Relaxed surfaces of LaSeI (Pmmn)

Miller indices refer to the conventional cell with roughly a = 5.8 Å, b = 4.4 Å, c = 9.8 Å. A slab's termination, or an adsorbate's site, needn't be the most stable one. Unless it was free, the lattice is the bulk crystal's, which may come from another functional.

A (001) slab (4 I, 4 La and 4 Se atoms), relaxed in r2SCAN:
12
Lattice="4.5958 0 0 0 5.8323 0 0 0 32.3097" pbc="T T F"
I 1.149 1.458 7.819
La 3.447 1.458 10.06
Se 3.447 4.374 10.706
Se 1.149 1.458 12.013
La 1.149 4.374 12.661
I 3.447 4.374 14.9
I 1.149 1.458 17.41
La 3.447 1.458 19.648
Se 3.447 4.374 20.297
Se 1.149 1.458 21.603
La 1.149 4.374 22.25
I 3.447 4.374 24.491
